Relaxed structures from a DFT study of one He atom in amorphous Ga2O3

They can include metastable forms, forms that only their symmetry keeps from distorting, and reference structures, such as a clean host or a free molecule. Many lattices were held, and may come from another functional. Learned potentials proposed many of the starting structures, and made any amorphous part.

A cell of the film with one added He (42 Ga, 1 He and 63 O atoms), relaxed in r2SCAN+rVV10:
106
Lattice="10.5724 -0.0735 -0.2664 -0.0715 10.5993 0.0797 -0.2648 0.0757 10.5738" pbc="T T T"
O 10.177 0.233 0.199
Ga 7.935 7.073 0.187
Ga 1.084 9.765 0.226
O 2.276 5.373 0.389
O 9.325 5.807 0.414
O 6.74 2.851 0.52
O 8.43 8.778 0.508
O 4.294 7.091 0.552
O 5.029 9.788 0.646
Ga 3.116 1.486 0.918
Ga 0.73 6.517 0.905
O 9.362 2.629 0.953
O 2.023 2.938 1.129
Ga 6.146 4.519 1.083
O 6.661 6.402 1.31
Ga 7.818 1.635 1.478
O 0.712 8.316 1.514
O 2.184 10.54 1.524
Ga 9.545 4.26 1.775
O 4.56 4.076 2.001
Ga 9.418 9.246 2.054
Ga 2.499 4.431 2.232
O 4.363 1.345 2.314
O 0.569 5.182 2.287
Ga 4.356 7.115 2.35
Ga 4.714 10.163 2.398
O 8.553 0.305 2.546
O 7.81 4.574 2.482
O 2.895 6.191 2.826
O 8.932 7.638 2.989
O 3.693 8.754 2.974
Ga 7.452 6.425 3.056
Ga 1.851 9.273 3.073
O 6.913 2.1 3.284
Ga 5.062 2.814 3.333
O 0.15 10.048 3.455
O 6.129 9.784 3.552
Ga 10.115 1.022 3.742
O 9.586 3.069 3.692
O 5.728 6.973 3.654
O 2.328 4.078 4.139
Ga 7.282 0.481 4.238
Ga 7.794 3.728 4.245
O 5.888 4.258 4.343
O 1.269 7.823 4.327
Ga 10.018 6.978 4.43
Ga 2.117 6.021 4.496
O 1.135 1.839 4.632
O 8.267 5.845 4.691
Ga 5.745 8.43 4.755
O 4.504 2.027 4.941
O 2.455 10.139 4.864
Ga 0.599 3.647 4.973
O 8.919 0.441 5.087
Ga 2.831 1.313 5.22
O 0.436 5.541 5.179
Ga 4.976 4.969 5.731
O 3.542 6.123 5.714
O 9.93 8.259 5.848
Ga 1.14 9.183 5.788
O 6.372 0.431 5.936
O 7.262 8.361 5.92
O 7.614 3.041 6
O 4.703 8.761 6.213
Ga 5.918 2.187 6.374
Ga 7.872 6.616 6.367
Ga 9.168 9.84 6.556
O 0.026 3.096 6.772
O 6.124 6.036 6.779
Ga 3.611 7.495 6.941
O 0.387 10.567 6.957
O 2.716 1.828 7.05
O 4.927 3.697 7.067
O 1.861 8.041 7.083
O 9.118 5.486 7.182
Ga 6.209 9.562 7.208
Ga 8.943 3.475 7.282
Ga 0.924 1.641 7.542
He 3.114 10.174 7.653
O 7.939 9.833 7.945
O 5.739 1.755 8.301
Ga 3.846 2.711 8.313
O 8.807 1.893 8.507
Ga 6.292 5.432 8.509
O 3.995 7.061 8.649
O 7.601 4.124 8.681
Ga 0.95 8.181 8.659
O 5.239 9.545 8.789
O 2.866 4.205 8.859
Ga 9.301 5.611 9.044
O 7.544 6.8 8.967
O 10.274 9.308 9.012
O 1.079 1.884 9.391
Ga 7.164 2.456 9.35
O 10.244 3.98 9.379
O 0.282 6.734 9.544
Ga 8.588 10.055 9.672
Ga 5.363 0.469 9.795
O 2.224 9.028 9.762
O 3.845 1.613 9.922
O 5.232 4.931 9.903
Ga 3.542 5.74 9.896
Ga 4.026 8.592 9.947
Ga 9.983 2.061 9.99
Ga 1.46 3.839 9.967
O 7.208 0.706 10.335

A cell of the film with one added He (42 Ga, 1 He and 63 O atoms), relaxed in r2SCAN+rVV10:
106
Lattice="10.5724 -0.0735 -0.2664 -0.0715 10.5993 0.0797 -0.2648 0.0757 10.5738" pbc="T T T"
O 10.163 0.221 0.192
Ga 7.94 7.054 0.176
Ga 1.083 9.777 0.197
O 2.286 5.382 0.392
O 9.339 5.799 0.404
O 6.76 2.837 0.521
O 4.318 7.073 0.542
O 8.428 8.76 0.499
O 5.073 9.781 0.628
Ga 3.114 1.498 0.915
Ga 0.729 6.52 0.892
O 9.384 2.619 0.96
O 2.023 2.951 1.127
Ga 6.152 4.497 1.078
O 6.673 6.376 1.304
Ga 7.838 1.621 1.47
O 0.701 8.321 1.494
O 2.134 10.585 1.5
Ga 9.563 4.254 1.773
O 4.567 4.059 1.995
Ga 9.415 9.23 2.045
Ga 2.506 4.435 2.233
O 4.36 1.339 2.312
O 0.578 5.196 2.289
Ga 4.361 7.12 2.337
Ga 4.739 10.169 2.372
O 8.546 0.286 2.544
O 7.828 4.557 2.483
O 3.643 8.78 2.769
O 2.946 6.165 2.881
Ga 7.454 6.405 3.05
O 8.921 7.63 2.993
Ga 1.836 9.276 3.022
O 6.917 2.094 3.284
Ga 5.064 2.804 3.335
O 0.144 10.034 3.453
O 5.733 6.989 3.648
O 6.118 9.779 3.56
O 9.598 3.035 3.702
Ga 10.126 1.005 3.754
O 2.318 4.046 4.132
Ga 7.291 0.479 4.228
Ga 7.802 3.716 4.247
O 5.889 4.252 4.342
O 1.245 7.792 4.299
Ga 10.027 6.96 4.418
Ga 2.113 5.972 4.526
O 1.152 1.803 4.662
O 8.268 5.819 4.683
He 3.436 7.966 4.71
Ga 5.866 8.416 4.776
O 2.476 10.102 4.821
O 4.508 2.018 4.946
Ga 0.608 3.614 4.986
O 8.922 0.404 5.083
Ga 2.851 1.262 5.225
O 0.425 5.508 5.187
Ga 4.971 4.933 5.742
O 3.489 6.012 5.823
Ga 1.157 9.159 5.763
O 6.38 0.412 5.927
O 9.974 8.21 5.868
O 7.358 8.344 5.923
O 7.628 3.023 6.001
O 4.804 8.697 6.241
Ga 5.93 2.164 6.379
Ga 7.891 6.572 6.369
Ga 9.164 9.782 6.541
O 0.064 3.06 6.789
O 6.135 6.014 6.77
O 0.387 10.532 6.934
Ga 3.66 7.462 6.961
O 2.766 1.687 7.088
O 4.937 3.664 7.077
O 1.935 8.086 7.082
O 9.14 5.45 7.176
Ga 6.212 9.575 7.231
Ga 8.97 3.445 7.28
Ga 0.954 1.582 7.546
O 7.939 9.818 7.946
O 5.765 1.737 8.3
Ga 3.851 2.685 8.315
O 8.821 1.883 8.508
Ga 6.297 5.418 8.508
Ga 0.964 8.185 8.633
O 7.617 4.119 8.683
O 4.039 7.047 8.666
O 5.167 9.581 8.754
O 2.871 4.189 8.853
Ga 9.314 5.593 9.035
O 7.552 6.787 8.955
Ga 7.179 2.45 9.348
O -0.293 9.378 9.259
O 1.092 1.862 9.395
O 10.256 3.967 9.382
O 0.292 6.733 9.522
Ga 8.586 10.044 9.668
Ga 5.367 0.474 9.788
O 2.23 9.03 9.752
O 3.866 1.631 9.939
O 5.24 4.902 9.898
Ga 3.558 5.726 9.897
Ga 9.997 2.048 9.99
Ga 1.469 3.84 9.966
Ga 4.026 8.592 9.95
O 7.218 0.696 10.329

A cell of the film with one added He (42 Ga, 1 He and 63 O atoms), relaxed in r2SCAN+rVV10:
106
Lattice="10.5724 -0.0735 -0.2664 -0.0715 10.5993 0.0797 -0.2648 0.0757 10.5738" pbc="T T T"
O 10.17 0.238 0.23
Ga 7.932 7.087 0.182
Ga 1.087 9.801 0.232
O 2.274 5.374 0.362
O 9.322 5.824 0.4
O 6.763 2.871 0.528
O 4.3 7.094 0.526
O 8.428 8.787 0.511
O 5.045 9.772 0.634
Ga 3.129 1.516 0.939
Ga 0.755 6.548 0.919
O 9.375 2.641 0.971
O 2.013 2.952 1.127
Ga 6.13 4.523 1.075
O 6.675 6.381 1.296
Ga 7.825 1.65 1.496
O 0.708 8.35 1.519
O 2.188 10.57 1.531
Ga 9.513 4.307 1.722
O 4.567 4.065 2.012
Ga 9.423 9.272 2.056
Ga 2.451 4.462 2.213
O 4.383 1.351 2.323
O 0.545 5.189 2.265
Ga 4.3 7.161 2.321
Ga 4.737 10.175 2.38
O 7.826 4.579 2.519
O 8.553 0.311 2.554
O 2.77 6.287 2.744
O 8.927 7.654 2.987
O 3.687 8.791 2.97
Ga 7.449 6.431 3.053
Ga 1.848 9.309 3.081
O 6.929 2.101 3.289
Ga 5.091 2.81 3.353
O 6.138 9.786 3.543
O 0.151 10.08 3.47
O 5.71 6.995 3.606
O 9.604 3.04 3.743
Ga 10.136 1.053 3.779
He 4.287 5.259 3.805
O 2.303 4.125 4.111
Ga 7.302 0.475 4.228
Ga 7.837 3.723 4.288
O 1.249 7.849 4.339
O 5.957 4.196 4.443
Ga 9.998 6.995 4.441
Ga 2.096 6.056 4.483
O 1.173 1.851 4.686
O 8.259 5.874 4.703
Ga 5.744 8.431 4.737
O 2.454 10.129 4.867
O 4.496 2.054 4.961
Ga 0.615 3.662 4.993
O 8.926 0.437 5.096
O 0.425 5.559 5.182
Ga 2.859 1.278 5.254
O 3.531 6.119 5.727
Ga 4.991 4.965 5.789
Ga 1.122 9.198 5.791
O 6.372 0.442 5.918
O 9.914 8.258 5.874
O 7.247 8.369 5.918
O 7.671 3.022 6.046
O 4.691 8.776 6.186
Ga 5.95 2.199 6.38
Ga 7.876 6.633 6.385
Ga 9.154 9.847 6.573
O 0.085 3.11 6.812
O 6.128 6.051 6.803
Ga 3.602 7.518 6.925
O 0.375 10.57 6.962
O 2.776 1.692 7.115
O 4.941 3.687 7.102
O 1.868 8.093 7.095
O 9.127 5.498 7.189
Ga 6.192 9.58 7.191
Ga 8.993 3.475 7.324
Ga 0.96 1.621 7.556
O 7.917 9.834 7.956
O 5.762 1.749 8.308
Ga 3.866 2.686 8.335
O 8.823 1.881 8.538
Ga 6.311 5.428 8.523
O 3.977 7.071 8.634
O 7.619 4.127 8.7
Ga 0.945 8.223 8.662
O 5.171 9.582 8.743
O 2.865 4.187 8.84
Ga 9.32 5.637 9.042
O 7.547 6.815 8.962
O 10.268 9.345 9.018
O 1.085 1.878 9.409
Ga 7.176 2.457 9.36
O 10.244 3.988 9.362
O 0.289 6.772 9.556
Ga 8.58 10.073 9.682
Ga 5.368 0.468 9.794
O 2.221 9.072 9.756
O 5.222 4.929 9.893
Ga 3.536 5.739 9.867
Ga 4.012 8.601 9.921
O 3.874 1.635 9.958
Ga 9.995 2.06 10.016
Ga 1.46 3.837 9.951
O 7.205 0.711 10.352

A cell of the film with one added He (42 Ga, 1 He and 63 O atoms), relaxed in r2SCAN+rVV10:
106
Lattice="10.8841 0.0371 -0.0836 0.0385 10.5013 -0.0126 -0.0799 -0.0118 10.5327" pbc="T T T"
O 5.498 2.452 -0.007
O 3.311 4.266 0.074
O 9.577 5.049 0.057
O 1.926 6.883 0.148
Ga 5.748 0.449 0.3
O 6.484 5.369 0.253
O 8.66 9.353 0.27
Ga 6.009 7.257 0.775
O 2.187 2.004 0.952
Ga 6.181 3.778 1.154
O 5.7 9.261 1.16
O 0.652 10.376 1.225
Ga 10.358 8.973 1.284
Ga 3.164 7.299 1.433
Ga 8.652 1.688 1.499
O 7.144 0.733 1.649
O 7.957 3.427 1.576
O 0.695 4.837 1.628
Ga 2.476 4.098 1.736
Ga 9.724 4.228 1.776
O 7.644 7.451 1.807
Ga 2.414 0.411 1.936
O 2.963 9.045 2.111
Ga 7.486 9.386 2.056
O 10.218 2.414 2.252
O 4.783 3.919 2.347
O 4.217 0.749 2.533
O 4.926 7.189 2.478
O 0.634 7.896 2.54
O 2.798 5.82 2.642
O 9.257 9.571 2.765
Ga 4.701 9.3 2.89
O 9.642 5.594 3.088
Ga 0.664 6.129 3.073
Ga 8.024 6.515 3.331
O 2.585 3.193 3.388
Ga 4.734 5.572 3.381
Ga 4.322 2.372 3.457
O 1.542 0.43 3.629
O 6.689 5.238 3.591
O 6.36 9.358 3.689
Ga 1.639 9.021 3.818
Ga 0.34 1.86 3.858
O 6.208 2.327 4.03
O 0.497 3.542 4.634
O 3.329 8.777 4.606
Ga 9.643 9.698 4.56
Ga 7.021 3.825 4.772
O 1.29 6.036 4.849
O 10.122 0.965 4.903
Ga 2.249 4.356 4.913
O 8.041 7.463 4.915
O 8.682 3.17 5.113
O 4.129 4.972 5.061
O 0.222 8.629 5.051
O 4.055 1.868 5.274
Ga 5.776 1.185 5.455
Ga 6.819 8.852 5.456
O 8.199 10.105 5.621
Ga 10.081 4.205 5.672
Ga 8.707 1.411 6.083
O 9.704 5.954 6.094
Ga 0.307 7.061 6.095
O 5.476 10.029 6.088
Ga 3.741 9.426 6.245
O 6.708 4.856 6.341
O 6.948 1.907 6.647
Ga 7.842 6.392 6.583
O 2.377 3.761 6.663
Ga 4.871 4.754 6.797
O 6.361 7.598 6.83
He 0.415 10.461 6.871
O 2.816 0.337 7.033
Ga 3.303 2.146 6.955
O 10.45 3.543 7.333
O 1.048 7.737 7.573
O 4.85 3.079 7.723
O 9.23 1.197 7.839
O 3.842 8.714 8.003
O 4.341 5.923 8.106
Ga 1.236 3.59 8.256
O 9.223 9.07 8.252
Ga 6.391 2.264 8.418
O 8.37 6.295 8.43
Ga 5.259 7.58 8.384
O 2.483 2.229 8.683
Ga 9.515 2.751 8.781
Ga 0.148 8.694 8.772
Ga 2.905 10.185 8.779
O 1.323 5.294 8.889
O 7.772 3.401 8.977
Ga 8.486 0.075 9.196
O 6.676 0.558 9.196
O 1.106 10.212 9.252
Ga 3.061 5.851 9.543
Ga 8.459 7.883 9.501
O 6.602 7.867 9.621
Ga 7.864 5.084 9.708
O 0.228 2.884 9.778
O 3.875 0.436 10.128
Ga 3.515 2.402 10.2
O 10.328 7.656 10.207
O 9.344 1.317 10.364
Ga 0.297 5.864 10.378
O 4.254 7.107 10.431
Ga 0.486 1.202 10.492

A cell of the film with one added He (42 Ga, 1 He and 63 O atoms), relaxed in r2SCAN+rVV10:
106
Lattice="10.8841 0.0371 -0.0836 0.0385 10.5013 -0.0126 -0.0799 -0.0118 10.5327" pbc="T T T"
O 5.492 2.448 -0.007
O 3.314 4.267 0.08
O 9.578 5.056 0.057
O 1.928 6.883 0.158
Ga 5.741 0.447 0.303
O 6.485 5.368 0.256
O 8.661 9.352 0.266
Ga 6.011 7.255 0.779
O 2.182 2.007 0.951
Ga 6.18 3.775 1.153
O 5.7 9.258 1.161
O 0.671 10.361 1.191
Ga 10.363 8.973 1.274
Ga 3.17 7.295 1.438
Ga 8.652 1.685 1.498
O 7.142 0.732 1.646
O 7.958 3.425 1.572
O 0.694 4.835 1.629
Ga 2.472 4.096 1.737
Ga 9.724 4.226 1.773
O 7.649 7.452 1.808
Ga 2.416 0.408 1.925
O 2.963 9.04 2.117
Ga 7.487 9.387 2.056
O 10.215 2.41 2.257
O 4.785 3.914 2.349
O 4.216 0.747 2.532
O 4.93 7.184 2.482
O 0.625 7.898 2.549
O 2.799 5.817 2.645
O 9.264 9.584 2.758
Ga 4.701 9.301 2.892
O 9.642 5.589 3.088
Ga 0.664 6.128 3.07
Ga 8.025 6.51 3.33
O 2.583 3.192 3.389
Ga 4.736 5.566 3.383
Ga 4.319 2.369 3.458
O 1.534 0.428 3.613
O 6.691 5.232 3.591
O 6.361 9.358 3.686
Ga 1.641 9.023 3.82
Ga 0.335 1.855 3.862
O 6.207 2.32 4.032
O 0.496 3.532 4.647
O 3.331 8.776 4.607
Ga 9.645 9.695 4.558
Ga 7.022 3.817 4.771
O 1.287 6.032 4.846
O 10.134 0.952 4.921
Ga 2.247 4.352 4.915
O 8.04 7.464 4.91
O 8.684 3.161 5.112
O 4.128 4.97 5.064
O 0.232 8.645 5.069
O 4.052 1.87 5.275
Ga 5.77 1.182 5.458
Ga 6.82 8.849 5.452
O 8.197 10.103 5.613
Ga 10.075 4.206 5.674
Ga 8.703 1.403 6.081
O 9.7 5.961 6.078
Ga 0.306 7.06 6.088
O 5.481 10.022 6.089
O 6.712 4.852 6.339
Ga 3.752 9.409 6.251
O 6.945 1.903 6.649
Ga 7.842 6.391 6.581
O 2.372 3.758 6.665
Ga 4.875 4.753 6.797
O 6.359 7.593 6.827
O 2.857 0.33 7.045
He 0.667 1.253 6.986
Ga 3.308 2.147 6.963
O 10.43 3.594 7.355
O 1.045 7.733 7.569
O 4.852 3.079 7.723
O 9.225 1.2 7.839
O 3.84 8.695 8.009
O 4.348 5.915 8.112
O 9.206 9.073 8.241
Ga 1.233 3.601 8.256
Ga 6.389 2.263 8.42
O 8.372 6.294 8.427
Ga 5.265 7.57 8.388
O 2.482 2.236 8.685
Ga 0.135 8.71 8.741
Ga 9.51 2.757 8.78
Ga 2.909 10.172 8.781
O 1.331 5.302 8.892
O 7.766 3.4 8.985
Ga 8.48 0.077 9.196
O 6.668 0.555 9.197
O 1.091 10.233 9.196
Ga 3.064 5.851 9.549
Ga 8.461 7.881 9.498
O 6.605 7.863 9.624
Ga 7.863 5.085 9.708
O 0.226 2.885 9.773
O 3.86 0.427 10.141
Ga 3.51 2.403 10.202
O 10.333 7.666 10.191
O 9.345 1.315 10.364
Ga 0.298 5.873 10.374
O 4.256 7.106 10.434
Ga 0.488 1.199 10.472

A cell of the film with one added He (42 Ga, 1 He and 63 O atoms), relaxed in r2SCAN+rVV10:
106
Lattice="10.8841 0.0371 -0.0836 0.0385 10.5013 -0.0126 -0.0799 -0.0118 10.5327" pbc="T T T"
O 5.493 2.448 -0.018
O 3.316 4.258 0.085
O 9.577 5.053 0.058
O 1.926 6.863 0.163
Ga 5.733 0.441 0.306
O 6.49 5.373 0.268
O 8.659 9.353 0.275
Ga 6.007 7.264 0.784
O 2.179 2.005 0.945
Ga 6.184 3.771 1.149
O 5.694 9.258 1.172
O 0.672 10.355 1.181
Ga 10.356 8.977 1.276
Ga 3.167 7.288 1.44
Ga 8.651 1.676 1.517
O 7.959 3.419 1.574
O 0.689 4.825 1.633
O 7.131 0.735 1.651
Ga 2.466 4.086 1.74
Ga 9.722 4.219 1.776
O 7.648 7.467 1.82
Ga 2.415 0.404 1.911
O 2.956 9.035 2.106
Ga 7.482 9.396 2.074
O 10.208 2.401 2.282
O 4.793 3.905 2.349
O 4.216 0.747 2.516
O 4.927 7.178 2.485
O 0.614 7.896 2.543
O 2.799 5.807 2.651
O 9.268 9.627 2.765
Ga 4.689 9.302 2.906
O 9.634 5.588 3.087
Ga 0.651 6.124 3.067
Ga 8.025 6.519 3.337
O 2.59 3.181 3.39
Ga 4.742 5.554 3.379
Ga 4.326 2.361 3.458
O 1.532 0.424 3.597
O 6.697 5.236 3.595
O 6.352 9.361 3.699
Ga 1.643 9.024 3.806
Ga 0.347 1.853 3.879
O 6.215 2.324 4.035
O 0.501 3.543 4.633
O 3.354 8.825 4.581
Ga 9.668 9.723 4.565
Ga 7.036 3.82 4.767
O 1.268 6.029 4.84
Ga 2.25 4.356 4.906
O 8.045 7.473 4.92
O 10.211 0.952 5.003
O 8.695 3.146 5.096
O 4.142 4.943 5.059
O 0.237 8.638 5.056
O 4.064 1.842 5.271
Ga 5.801 1.196 5.47
Ga 6.826 8.861 5.462
O 8.199 10.132 5.591
Ga 10.081 4.199 5.666
Ga 8.734 1.412 6.102
O 9.686 5.944 6.083
Ga 0.28 7.057 6.082
O 5.495 10.044 6.116
Ga 3.755 9.46 6.231
O 6.719 4.847 6.339
He 3.063 6.908 6.294
Ga 7.834 6.392 6.584
O 6.972 1.913 6.666
O 2.375 3.76 6.657
Ga 4.885 4.741 6.801
O 6.351 7.597 6.826
Ga 3.297 2.142 6.942
O 2.771 0.337 7.009
O 10.441 3.552 7.335
O 1.003 7.721 7.574
O 4.85 3.062 7.711
O 9.252 1.189 7.859
O 3.839 8.726 7.99
O 4.383 5.893 8.142
Ga 1.233 3.589 8.249
O 9.182 9.074 8.242
Ga 6.386 2.26 8.432
O 8.362 6.296 8.43
Ga 5.252 7.582 8.388
O 2.482 2.227 8.675
Ga 0.112 8.72 8.736
Ga 9.511 2.757 8.787
Ga 2.884 10.194 8.758
O 1.336 5.291 8.886
O 7.768 3.401 8.988
Ga 8.478 0.08 9.21
O 6.668 0.552 9.204
O 1.071 10.242 9.186
Ga 8.45 7.883 9.503
Ga 3.07 5.836 9.557
O 6.595 7.871 9.627
Ga 7.861 5.087 9.712
O 0.226 2.889 9.776
O 3.855 0.427 10.123
Ga 3.508 2.399 10.195
O 10.327 7.666 10.188
O 9.342 1.32 10.379
Ga 0.293 5.872 10.363
O 4.251 7.11 10.435
Ga 0.48 1.199 10.47

A cell of the film with one added He (42 Ga, 1 He and 63 O atoms), relaxed in r2SCAN+rVV10:
106
Lattice="10.8841 0.0371 -0.0836 0.0385 10.5013 -0.0126 -0.0799 -0.0118 10.5327" pbc="T T T"
O 5.5 2.444 -0.041
O 3.308 4.263 0.07
O 9.573 5.058 0.085
O 1.932 6.859 0.164
Ga 5.736 0.427 0.3
O 6.486 5.356 0.275
O 8.667 9.346 0.274
Ga 6.016 7.246 0.79
O 2.183 2.01 0.943
Ga 6.191 3.749 1.149
O 5.692 9.249 1.172
O 0.679 10.354 1.174
Ga 10.356 8.98 1.274
Ga 3.185 7.279 1.427
Ga 8.661 1.66 1.52
O 7.13 0.729 1.647
O 7.961 3.402 1.583
O 0.687 4.826 1.641
Ga 2.456 4.066 1.73
Ga 9.718 4.214 1.794
O 7.657 7.463 1.829
Ga 2.414 0.397 1.903
O 2.961 9.024 2.103
Ga 7.48 9.39 2.082
O 10.216 2.4 2.281
O 4.778 3.866 2.328
O 4.212 0.739 2.519
O 4.923 7.147 2.453
O 0.605 7.894 2.543
O 2.804 5.786 2.641
O 9.271 9.653 2.76
Ga 4.689 9.309 2.902
O 9.632 5.584 3.106
Ga 0.651 6.123 3.075
Ga 4.725 5.514 3.344
Ga 8.015 6.511 3.346
O 2.567 3.162 3.389
Ga 4.31 2.349 3.468
O 1.529 0.424 3.588
O 6.682 5.222 3.574
O 6.35 9.332 3.699
Ga 1.631 9.024 3.801
Ga 0.375 1.876 3.874
O 6.2 2.328 4.052
O 0.486 3.58 4.619
O 3.322 8.824 4.588
Ga 9.684 9.761 4.559
Ga 7.016 3.831 4.777
O 1.309 6.06 4.843
Ga 2.246 4.36 4.904
O 8.021 7.458 4.928
O 10.223 0.986 5.004
O 4.136 4.893 5.038
He 5.016 7.181 5.047
O 8.68 3.169 5.109
O 0.229 8.651 5.056
O 4.046 1.834 5.278
Ga 5.787 1.202 5.489
Ga 6.847 8.877 5.479
O 8.204 10.16 5.572
Ga 10.072 4.219 5.669
Ga 8.733 1.435 6.101
O 9.711 5.97 6.095
Ga 0.315 7.073 6.088
O 5.479 10.037 6.093
Ga 3.735 9.455 6.234
O 6.7 4.885 6.334
Ga 7.851 6.41 6.611
O 6.963 1.919 6.679
O 2.354 3.754 6.656
Ga 4.866 4.738 6.793
Ga 3.279 2.141 6.945
O 6.447 7.67 6.92
O 2.761 0.336 7.014
O 10.429 3.546 7.33
O 1.056 7.748 7.567
O 4.839 3.066 7.713
O 9.248 1.184 7.856
O 3.85 8.734 7.992
O 4.334 5.934 8.079
Ga 1.219 3.593 8.248
O 9.198 9.064 8.239
Ga 6.376 2.261 8.448
O 8.398 6.274 8.447
Ga 5.258 7.59 8.414
O 2.47 2.228 8.678
Ga 0.129 8.713 8.736
Ga 9.505 2.75 8.786
Ga 2.885 10.193 8.761
O 1.315 5.297 8.883
O 7.766 3.398 8.995
Ga 8.481 0.069 9.205
O 6.669 0.538 9.199
O 1.072 10.246 9.185
Ga 3.058 5.846 9.534
Ga 8.468 7.872 9.503
Ga 7.866 5.081 9.727
O 6.618 7.843 9.651
O 0.217 2.893 9.777
O 3.853 0.428 10.127
Ga 3.511 2.405 10.187
O 10.342 7.665 10.186
O 9.344 1.311 10.377
Ga 0.291 5.867 10.378
O 4.262 7.109 10.398
Ga 0.48 1.2 10.463

A cell of the film with one added He (42 Ga, 1 He and 63 O atoms), relaxed in r2SCAN+rVV10:
106
Lattice="10.8841 0.0371 -0.0836 0.0385 10.5013 -0.0126 -0.0799 -0.0118 10.5327" pbc="T T T"
O 5.473 2.458 0.002
O 9.564 5.038 0.05
O 3.288 4.268 0.069
O 1.909 6.884 0.145
Ga 5.711 0.459 0.328
O 6.478 5.376 0.273
O 8.631 9.36 0.334
Ga 5.992 7.269 0.788
O 2.168 2.013 0.952
Ga 6.172 3.778 1.164
O 5.68 9.263 1.174
O 0.662 10.356 1.186
Ga 10.342 8.981 1.302
Ga 3.151 7.288 1.431
Ga 8.639 1.682 1.555
O 7.948 3.424 1.59
O 0.679 4.829 1.629
O 7.114 0.747 1.667
Ga 2.459 4.082 1.735
Ga 9.713 4.216 1.775
O 7.631 7.466 1.821
Ga 2.401 0.403 1.914
O 2.943 9.03 2.117
Ga 7.476 9.405 2.078
O 10.2 2.407 2.308
O 4.753 3.902 2.341
O 4.2 0.742 2.516
O 4.916 7.183 2.489
O 0.604 7.891 2.545
O 2.788 5.807 2.635
O 9.266 9.652 2.782
Ga 4.684 9.291 2.904
O 9.621 5.587 3.082
Ga 0.636 6.122 3.071
Ga 7.989 6.488 3.317
O 2.564 3.176 3.396
Ga 4.718 5.555 3.374
Ga 4.305 2.356 3.454
O 1.524 0.418 3.603
O 6.667 5.195 3.564
O 6.343 9.389 3.697
Ga 1.651 9.009 3.807
Ga 0.366 1.869 3.893
O 6.197 2.311 4.022
O 0.486 3.571 4.631
O 3.351 8.787 4.596
Ga 9.709 9.768 4.562
Ga 7.011 3.803 4.765
O 1.302 6.051 4.837
Ga 2.241 4.361 4.91
O 7.944 7.409 4.897
O 10.231 0.982 5.042
O 8.673 3.143 5.107
O 4.116 4.967 5.06
O 0.251 8.64 5.054
O 4.055 1.849 5.271
Ga 5.784 1.172 5.45
Ga 6.819 8.854 5.448
O 8.209 10.126 5.576
Ga 10.059 4.2 5.668
Ga 8.717 1.409 6.121
O 9.692 5.952 6.063
Ga 0.321 7.047 6.089
O 5.484 10.027 6.112
Ga 3.744 9.434 6.243
O 6.688 4.838 6.333
He 9.345 8.242 6.494
Ga 7.808 6.37 6.575
O 6.942 1.9 6.656
O 2.368 3.756 6.658
Ga 4.851 4.746 6.799
O 6.36 7.61 6.848
Ga 3.291 2.138 6.944
O 2.775 0.331 7.008
O 10.43 3.555 7.335
O 0.996 7.739 7.59
O 4.834 3.072 7.722
O 9.209 1.213 7.884
O 3.826 8.721 8.002
O 4.33 5.927 8.104
Ga 1.223 3.588 8.248
Ga 6.378 2.266 8.423
O 8.361 6.317 8.427
Ga 5.247 7.587 8.389
O 9.202 9.144 8.369
O 2.47 2.222 8.673
Ga 9.499 2.781 8.794
Ga 0.126 8.717 8.791
Ga 2.882 10.202 8.762
O 1.309 5.295 8.88
O 7.749 3.418 8.979
O 6.648 0.569 9.225
O 1.076 10.252 9.199
Ga 8.458 0.119 9.275
Ga 3.044 5.852 9.54
Ga 8.439 7.899 9.538
O 6.585 7.872 9.636
Ga 7.846 5.103 9.707
O 0.22 2.891 9.775
O 3.84 0.434 10.134
Ga 3.496 2.408 10.193
O 10.306 7.658 10.224
O 9.337 1.344 10.416
Ga 0.28 5.867 10.372
O 4.24 7.104 10.434
Ga 0.472 1.205 10.478
